Relaxed structures: Fm-3m Pt(100) on P21/m ZrTe3(001)

6 cells of Pt(100) on 2 of ZrTe3(001), with [001] along [010]; the film is strained by +0.9% and +0.2% in the plane and −0.8% along its normal. The learned potential PET-MAD placed the film on the substrate, for up to three pairs of terminations. DFT then relaxed up to 6 Å on each side of the interface, with the rest of the substrate held and the rest of the film rigid, and the same atoms of each slab alone.

The interface (Pt36Te24Zr8), relaxed in r2SCAN+rVV10:
68
Lattice="3.9717 0 0 0 11.8319 0 0 0 43.2" pbc="T T F"
Te 0.996 0.997 7.173
Te 0.992 3.787 7.222
Te 0.996 6.913 7.173
Te 0.992 9.703 7.222
Zr 2.98 2.375 8.889
Zr 2.98 8.291 8.889
Te 2.979 5.337 10.034
Te 2.979 11.253 10.034
Te 0.993 2.366 11.093
Te 0.993 8.282 11.093
Zr 0.993 5.329 12.229
Zr 0.993 11.245 12.229
Te 2.979 3.914 13.895
Te 2.979 9.83 13.895
Te 2.979 0.789 13.968
Te 2.979 6.705 13.968
Te 0.993 2.373 17.27
Te 0.993 5.163 17.343
Te 0.993 8.288 17.27
Te 0.993 11.079 17.343
Zr 2.979 3.748 19.009
Zr 2.979 9.664 19.009
Te 3.004 0.784 20.098
Te 2.975 6.671 20.173
Te 0.985 3.687 21.215
Te 0.991 9.655 21.228
Zr 1.023 0.733 22.22
Zr 1.026 6.564 22.364
Te 3.026 2.025 23.922
Te 2.957 8.149 23.873
Te 2.968 5.112 24.129
Te 1.5 10.992 24.745
Pt 3.7 6.905 26.087
Pt 1.663 1.19 26.347
Pt 3.703 3.07 26.283
Pt 1.613 8.827 26.308
Pt 1.655 4.971 26.374
Pt 3.536 10.91 26.438
Pt 1.661 3.024 28.337
Pt 3.665 5.023 28.273
Pt 1.643 6.978 28.272
Pt 3.625 8.87 28.306
Pt 1.614 10.904 28.337
Pt 3.651 1.091 28.36
Pt 1.653 5.02 30.235
Pt 1.65 1.053 30.278
Pt 3.64 3.056 30.273
Pt 3.632 6.957 30.265
Pt 1.639 8.93 30.253
Pt 3.625 10.901 30.261
Pt 3.632 1.058 32.188
Pt 1.646 3.03 32.188
Pt 3.632 5.002 32.188
Pt 1.646 6.974 32.188
Pt 3.632 8.946 32.188
Pt 1.646 10.918 32.188
Pt 1.647 1.058 34.131
Pt 3.632 3.03 34.131
Pt 1.647 5.002 34.131
Pt 3.632 6.973 34.131
Pt 1.647 8.945 34.131
Pt 3.632 10.918 34.131
Pt 3.632 1.058 36.026
Pt 1.646 3.03 36.026
Pt 3.632 5.002 36.026
Pt 1.646 6.974 36.026
Pt 3.632 8.946 36.026
Pt 1.646 10.918 36.026

The strained slab of Fm-3m Pt(100) alone (Pt36), relaxed in r2SCAN+rVV10:
36
Lattice="3.9717 0 0 0 11.8319 0 0 0 23.04" pbc="T T F"
Pt 1.654 1.043 6.745
Pt 3.639 3.015 6.745
Pt 1.654 4.987 6.745
Pt 3.64 6.959 6.745
Pt 1.654 8.931 6.745
Pt 3.64 10.903 6.745
Pt 3.639 1.043 8.636
Pt 1.653 3.015 8.636
Pt 3.639 4.987 8.636
Pt 1.654 6.958 8.636
Pt 3.64 8.931 8.636
Pt 1.654 10.902 8.636
Pt 1.653 1.042 10.559
Pt 3.638 3.014 10.559
Pt 1.653 4.986 10.559
Pt 3.639 6.958 10.559
Pt 1.653 8.93 10.559
Pt 3.639 10.902 10.559
Pt 3.638 1.042 12.489
Pt 1.653 3.014 12.489
Pt 3.638 4.986 12.489
Pt 1.653 6.958 12.489
Pt 3.638 8.93 12.489
Pt 1.653 10.902 12.489
Pt 1.653 1.042 14.431
Pt 3.639 3.014 14.431
Pt 1.653 4.986 14.431
Pt 3.639 6.958 14.431
Pt 1.653 8.93 14.431
Pt 3.639 10.902 14.431
Pt 3.639 1.043 16.326
Pt 1.653 3.015 16.326
Pt 3.639 4.987 16.326
Pt 1.653 6.959 16.326
Pt 3.639 8.931 16.326
Pt 1.653 10.903 16.326
